Relaxed point defects in ZrSbIr (F-43m)

Each is one defect in a periodic cell, named by the atoms that it adds and removes. Nearby atoms may have rearranged, and its site needn't be the most stable one. Unless it was free, the lattice is the bulk crystal's, which may come from another functional.

One Ir vacancy (Ir35Sb36Zr36, charge -3), relaxed in r2SCAN:
107
Lattice="0 -6.3297 12.6594 12.6594 0 6.3297 -6.3297 12.6594 0" pbc="T T T"
Zr 0.146 0.149 0.146
Ir -1.595 4.765 1.571
Zr 3.022 0.142 3.021
Zr 0.148 3.022 3.018
Sb 0.041 0.04 3.124
Sb 3.125 3.121 3.12
Sb 6.298 -0.005 3.164
Zr -3.159 6.331 3.159
Sb -0.001 6.301 3.16
Zr 3.161 6.309 3.157
Sb -3.165 9.52 3.167
Zr -0.001 9.493 3.156
Ir 4.751 7.915 4.749
Ir 1.583 11.074 4.746
Ir 1.574 -1.593 4.762
Ir -1.595 1.578 4.76
Ir 4.763 1.593 4.76
Ir 1.594 4.763 4.759
Ir -1.58 7.911 4.751
Zr 0.006 0.005 6.311
Sb 3.168 -0.003 6.3
Zr 6.333 0.007 6.327
Sb 9.522 -0.003 6.326
Zr -3.157 3.162 6.326
Sb -0.002 3.165 6.296
Zr 3.165 3.16 6.308
Sb 6.335 3.168 6.324
Zr 9.515 3.163 6.333
Sb -3.167 6.331 6.336
Zr 0.006 6.324 6.325
Sb 3.167 6.328 6.325
Zr 6.335 6.335 6.331
Zr -3.171 9.496 6.331
Sb 0.001 9.49 6.329
Zr 3.171 9.501 6.334
Sb 6.329 9.524 6.33
Ir 4.754 -1.582 7.912
Ir 1.582 1.585 7.917
Ir 7.907 1.589 7.911
Ir -1.582 4.748 7.911
Ir 4.753 4.753 7.913
Ir -4.753 7.911 7.905
Ir 1.587 7.91 7.915
Ir 7.912 7.905 7.911
Ir 4.737 11.065 7.921
Zr 0.002 -3.17 9.512
Sb 3.161 -3.165 9.519
Zr 6.326 -3.168 9.498
Sb -0.004 -0.004 9.483
Zr 3.16 -0.004 9.491
Sb 6.337 0 9.488
Zr 9.516 0.006 9.49
Sb -3.167 3.166 9.493
Zr 0.002 3.162 9.49
Sb 3.166 3.161 9.483
Zr 6.338 3.164 9.492
Sb 9.524 3.168 9.493
Zr -3.17 6.334 9.514
Sb -0.005 6.326 9.493
Zr 3.167 6.329 9.495
Sb 6.332 6.337 9.497
Sb 3.165 9.496 9.494
Zr 6.337 9.516 9.493
Ir 1.572 -1.567 11.058
Ir 7.911 -1.581 11.076
Ir -1.583 1.584 11.068
Ir 4.751 1.583 11.073
Ir -4.739 4.735 11.065
Ir 1.584 4.744 11.071
Ir 7.913 4.751 11.081
Ir -1.57 7.906 11.062
Ir 4.744 7.912 11.08
Sb 0.039 -3.204 12.697
Sb 6.295 -3.165 12.655
Zr 9.49 -3.166 12.661
Sb 12.654 -3.163 12.665
Sb -3.164 0.006 12.657
Zr 0.004 -0.019 12.66
Sb 3.162 -0.033 12.651
Zr 6.327 -0.006 12.661
Sb 9.493 -0.001 12.653
Zr -3.167 3.184 12.665
Sb -0.005 3.156 12.654
Zr 3.162 3.159 12.658
Sb 6.328 3.161 12.659
Zr -0.022 6.333 12.663
Sb 3.152 6.326 12.659
Zr 6.331 6.331 12.665
Sb -3.209 6.368 12.7
Zr 3.019 -3.308 12.802
Ir 7.917 -4.744 14.239
Ir 4.761 -1.565 14.249
Ir 11.068 -1.581 14.241
Ir 1.586 1.592 14.235
Ir 7.914 1.582 14.242
Ir -1.57 4.734 14.232
Ir 4.743 4.745 14.241
Zr 6.312 -3.17 15.82
Sb 9.484 -3.167 15.825
Sb 6.325 -0.001 15.823
Zr 9.496 -0.001 15.825
Sb 3.161 3.153 15.822
Zr 6.335 3.171 15.83
Zr 3.162 6.336 15.827
Sb 6.322 6.325 15.855
Ir 11.062 -4.737 17.393
Ir 7.913 -1.573 17.405

Zr in place of one Sb atom (Ir36Sb35Zr37, charge -1), relaxed in r2SCAN:
108
Lattice="0 -6.3297 12.6594 12.6594 0 6.3297 -6.3297 12.6594 0" pbc="T T T"
Ir 1.624 1.627 1.625
Ir -1.598 4.766 1.571
Sb 0.001 0 3.161
Zr 3.165 -0.035 3.166
Sb 6.327 -0.003 3.167
Zr -0.032 3.165 3.164
Zr 3.166 3.165 3.164
Zr -3.161 6.334 3.164
Sb 0 6.331 3.169
Sb -3.167 9.491 3.166
Zr 0.002 9.495 3.159
Ir 4.705 1.625 4.704
Ir 1.625 4.705 4.704
Ir 1.568 -1.598 4.764
Ir -1.598 1.569 4.76
Ir -1.585 7.918 4.757
Ir 4.762 7.931 4.76
Ir 1.585 11.075 4.754
Zr -0.003 -0.003 6.333
Sb 3.167 -0.001 6.33
Zr 6.341 -0.012 6.34
Sb 9.493 -0.002 6.329
Zr -3.162 3.163 6.33
Sb -0.002 3.167 6.327
Sb 6.33 3.158 6.327
Zr 9.496 3.171 6.33
Sb -3.169 6.33 6.33
Zr -0.009 6.341 6.339
Sb 3.16 6.327 6.327
Zr 6.334 6.333 6.332
Zr -3.169 9.497 6.337
Sb -0.001 9.493 6.328
Zr 3.171 9.49 6.333
Sb 6.333 9.497 6.333
Zr 3.166 3.164 6.363
Ir 4.756 -1.584 7.915
Ir 1.568 1.572 7.927
Ir 7.916 1.576 7.914
Ir -1.584 4.755 7.91
Ir 4.764 4.762 7.928
Ir -4.751 7.911 7.915
Ir 1.579 7.914 7.912
Ir 7.913 7.919 7.914
Ir 4.747 11.078 7.907
Zr -0.004 -3.164 9.498
Sb 3.162 -3.167 9.489
Sb -0.014 -0.002 9.492
Zr 3.16 0 9.494
Sb 6.328 -0.002 9.492
Zr 9.499 -0.004 9.498
Sb -3.169 3.166 9.491
Zr -0.002 3.162 9.49
Sb 3.165 3.162 9.494
Zr 6.338 3.17 9.492
Sb 9.49 3.164 9.493
Zr -3.163 6.328 9.496
Sb 0.003 6.323 9.49
Zr 3.171 6.332 9.491
Sb 6.335 6.334 9.497
Zr 0.004 9.49 9.498
Sb 3.164 9.493 9.493
Zr 6.328 9.497 9.5
Ir 1.566 -1.57 11.06
Ir 7.912 -1.577 11.076
Ir -1.586 1.588 11.073
Ir 4.757 1.586 11.071
Ir -4.754 4.75 11.074
Ir 1.586 4.747 11.069
Ir 7.916 4.752 11.079
Ir -1.57 7.898 11.059
Ir 4.75 7.912 11.077
Zr 3.164 -3.165 12.625
Zr 6.339 0.01 12.648
Sb -0.001 3.164 12.647
Sb -0.004 -3.17 12.66
Sb 6.329 -3.165 12.658
Zr 9.493 -3.171 12.656
Sb -3.167 0.01 12.657
Zr -0.002 0.003 12.657
Sb 3.168 -0.003 12.655
Sb 9.49 -0.008 12.663
Zr -3.162 3.169 12.656
Zr 3.165 3.162 12.654
Sb 6.33 3.165 12.656
Sb -3.172 6.331 12.66
Zr 0.004 6.326 12.655
Sb 3.167 6.32 12.65
Zr 6.332 6.328 12.66
Sb 6.321 9.488 12.665
Ir 7.93 -4.763 14.227
Ir 11.07 -1.585 14.243
Ir 1.574 1.6 14.226
Ir 7.911 1.585 14.234
Ir -1.57 4.734 14.227
Ir 4.751 4.746 14.238
Ir 4.705 -1.627 14.282
Zr 6.365 -3.168 15.823
Sb 9.495 -3.171 15.823
Zr 3.167 0.034 15.823
Sb 6.326 -0.002 15.817
Zr 9.491 0.002 15.826
Sb 3.165 3.167 15.822
Zr 6.332 3.161 15.826
Zr 3.164 6.323 15.82
Sb 6.326 6.326 15.821
Ir 11.075 -4.755 17.406
Ir 7.927 -1.568 17.417
Zr 6.321 6.319 18.98

Ir in place of one Sb atom (Ir37Sb35Zr36, charge -4, atomic moments summing to 1.5 μB), relaxed in r2SCAN:
108
Lattice="0 -6.3297 12.6594 12.6594 0 6.3297 -6.3297 12.6594 0" pbc="T T T"
Sb -3.166 6.332 0
Ir 1.473 1.505 1.486
Ir -1.573 4.77 1.576
Sb 0 -0.005 3.152
Zr 3.165 0.223 3.17
Zr 0.159 3.151 3.172
Ir 3.173 3.186 3.164
Zr 3.164 6.175 3.161
Sb -0.005 6.336 3.178
Zr -3.154 6.351 3.163
Zr -0.002 9.493 3.155
Sb -3.168 9.567 3.169
Sb -0.001 12.644 3.181
Ir -1.605 7.946 4.749
Ir 1.601 11.043 4.742
Ir 1.572 -1.561 4.764
Ir -1.568 1.577 4.759
Ir 1.505 4.826 4.817
Ir 4.759 7.896 4.753
Ir 4.856 1.496 4.851
Zr 3.161 3.144 6.151
Sb -0.005 -3.157 6.335
Zr 0.009 0.01 6.328
Sb 3.181 -0.007 6.34
Sb 9.494 -0.016 6.327
Zr -3.151 3.169 6.326
Sb -0.002 3.181 6.333
Sb 6.344 3.155 6.336
Zr 9.498 3.174 6.33
Sb -3.17 6.344 6.338
Sb 3.153 6.32 6.329
Zr 6.328 6.322 6.321
Sb -0.003 9.492 6.343
Zr 3.171 9.471 6.327
Sb 6.326 9.48 6.325
Zr 6.368 -0.032 6.368
Zr -0.025 6.359 6.352
Zr -3.175 9.509 6.351
Ir 4.743 -1.601 7.948
Ir 1.57 1.572 7.904
Ir 7.948 1.589 7.934
Ir -1.597 4.752 7.931
Ir 4.763 4.76 7.9
Ir -4.761 7.916 7.925
Ir 1.586 7.918 7.935
Ir 7.92 7.927 7.917
Ir 4.739 11.051 7.916
Sb 3.168 3.164 9.428
Zr -0.017 -3.161 9.505
Zr 6.328 -3.173 9.515
Sb -0.005 -0.004 9.495
Zr 3.158 0 9.5
Sb 6.342 -0.001 9.497
Zr 9.515 -0.001 9.501
Sb -3.166 3.163 9.495
Zr 0.003 3.16 9.491
Zr 6.351 3.175 9.484
Sb 9.553 3.176 9.496
Zr -3.17 6.334 9.509
Sb -0.007 6.329 9.505
Zr 3.172 6.321 9.488
Sb 6.336 6.332 9.486
Sb 3.17 9.485 9.5
Zr 6.339 9.5 9.503
Sb 3.151 -3.169 9.559
Ir 4.749 1.606 11.049
Ir 1.565 -1.572 11.09
Ir 7.935 -1.586 11.071
Ir -1.584 1.587 11.075
Ir -4.752 4.728 11.061
Ir 1.585 4.74 11.064
Ir 7.925 4.763 11.077
Ir -1.579 7.897 11.094
Ir 4.756 7.905 11.084
Sb 3.177 -0.005 12.649
Zr 6.353 0.026 12.634
Zr 3.161 3.153 12.64
Sb 6.336 3.167 12.644
Sb -0.018 -3.173 12.652
Sb 6.33 -3.155 12.659
Zr 9.491 -3.173 12.665
Zr 0.007 -0.004 12.667
Sb 9.504 0.003 12.657
Zr -3.161 3.172 12.665
Sb -0.004 3.165 12.656
Sb -3.189 6.323 12.662
Zr -0.009 6.332 12.669
Sb 3.155 6.319 12.651
Zr 6.331 6.329 12.66
Zr 3.167 -3.185 12.837
Ir 7.904 -4.766 14.229
Ir 11.065 -1.585 14.248
Ir 4.824 -1.507 14.167
Ir 1.573 1.576 14.221
Ir 7.93 1.599 14.238
Ir 4.745 4.735 14.228
Ir -1.577 4.766 14.23
Zr 6.168 -3.187 15.819
Sb 9.432 -3.171 15.821
Sb 6.333 -0.007 15.807
Zr 9.49 -0.003 15.828
Sb 3.165 3.102 15.812
Zr 6.325 3.148 15.82
Zr 3.152 6.307 15.813
Sb 6.313 6.318 15.818
Ir 11.045 -4.748 17.381
Ir 7.906 -1.569 17.413
Zr 6.293 6.302 18.958
